Relaxed point defects in UPbO4 (Pbcm)

Each is one defect in a periodic cell, named by the atoms that it adds and removes. Nearby atoms may have rearranged, and its site needn't be the most stable one. Unless it was free, the lattice is the bulk crystal's, which may come from another functional.

Tl in place of one Pb atom (O32Pb7TlU8, charge +1), loosely relaxed in r2SCAN:
48
Lattice="5.5859 7.9801 0 5.5859 -7.9801 0 5.5859 0 -8.2482" pbc="T T T"
U 11.215 -3.983 -8.224
U 5.634 -0.03 -8.223
O 11.994 1.988 -8.165
U 11.138 3.971 -8.245
O 12.235 -6.012 -7.812
O 7.284 -0.801 -7.657
O 9.551 -4.643 -7.596
O 12.738 -0.63 -7.556
O 9.462 3.259 -7.604
O 11.876 -3.506 -6.19
Pb 8.374 -2.393 -6.194
O 4.824 0.104 -6.191
O 10.079 0.378 -6.191
Pb 14.018 1.584 -6.19
Tl 8.301 1.789 -6.191
O 11.855 4.33 -6.191
Pb 8.36 5.725 -6.19
O 9.552 -4.643 -4.787
O 12.74 -0.632 -4.819
O 9.464 3.261 -4.783
O 7.286 -0.807 -4.716
O 6.65 1.965 -4.57
U 5.635 -0.032 -4.157
O 11.995 1.987 -4.216
U 5.628 3.996 -4.157
U 11.093 0.027 -4.124
U 11.138 3.97 -4.136
O 4.72 -2.013 -4.046
O 10.294 -1.977 -4.05
O 4.007 0.801 -3.612
O 7.237 -3.371 -3.475
O 7.261 4.682 -3.519
O 9.486 0.645 -3.324
Pb 8.45 -5.606 -2.16
Pb 8.337 -1.612 -2.163
O 6.331 -0.213 -2.089
O 4.921 3.56 -2.109
O 4.92 -4.419 -2.024
Pb 2.749 -1.612 -1.975
O 11.916 -0.213 -2.042
Pb 8.449 2.375 -1.966
O 3.899 0.642 -0.809
O 7.238 4.613 -0.655
O 7.26 -3.294 -0.614
O 9.59 0.8 -0.521
O 4.706 -1.978 -0.084
O 4.72 5.967 -0.085
U 5.508 0.026 -0.008

Tl in place of one Pb atom (O32Pb7TlU8, atomic moments summing to 0.9 μB), loosely relaxed in r2SCAN:
48
Lattice="5.5859 7.9801 0 5.5859 -7.9801 0 5.5859 0 -8.2482" pbc="T T T"
O 12.076 -5.98 -8.213
O 12.036 1.995 -8.224
O 9.513 -4.677 -7.605
O 7.263 -0.717 -7.624
O 12.811 -0.685 -7.601
O 9.503 3.317 -7.618
O 11.883 -3.625 -6.19
Pb 8.37 -2.347 -6.193
O 4.862 0.296 -6.191
O 10.38 0.272 -6.191
Tl 8.333 1.641 -6.189
Pb 14.004 1.618 -6.188
O 11.907 4.321 -6.19
Pb 8.338 5.607 -6.193
O 9.513 -4.674 -4.779
O 7.264 -0.718 -4.755
O 12.81 -0.688 -4.778
O 9.503 3.319 -4.765
O 6.491 1.999 -4.169
O 12.036 1.994 -4.157
U 11.168 -3.981 -4.129
O 4.718 -1.992 -4.111
O 10.285 -1.991 -4.099
U 5.598 -0.007 -4.133
U 11.154 0.005 -4.124
U 11.17 3.989 -4.131
O 7.246 -3.317 -3.47
O 3.935 0.708 -3.523
O 7.246 4.686 -3.491
O 9.522 0.675 -3.407
Pb 8.407 -5.615 -2.066
O 4.853 -4.325 -2.059
Pb 2.766 -1.62 -2.068
Pb 8.354 -1.621 -2.066
O 6.334 -0.296 -2.071
O 11.92 -0.295 -2.061
Pb 8.407 2.367 -2.062
O 4.853 3.654 -2.073
O 3.936 0.673 -0.728
O 7.247 4.664 -0.659
O 7.247 -3.29 -0.636
O 9.52 0.706 -0.613
U 5.584 -3.981 -0.003
O 4.698 -1.992 -0.032
U 0.012 -0.006 -0.001
U 5.569 0.005 -0.009
U 5.584 3.989 -0.001
O 4.717 5.987 -0.021
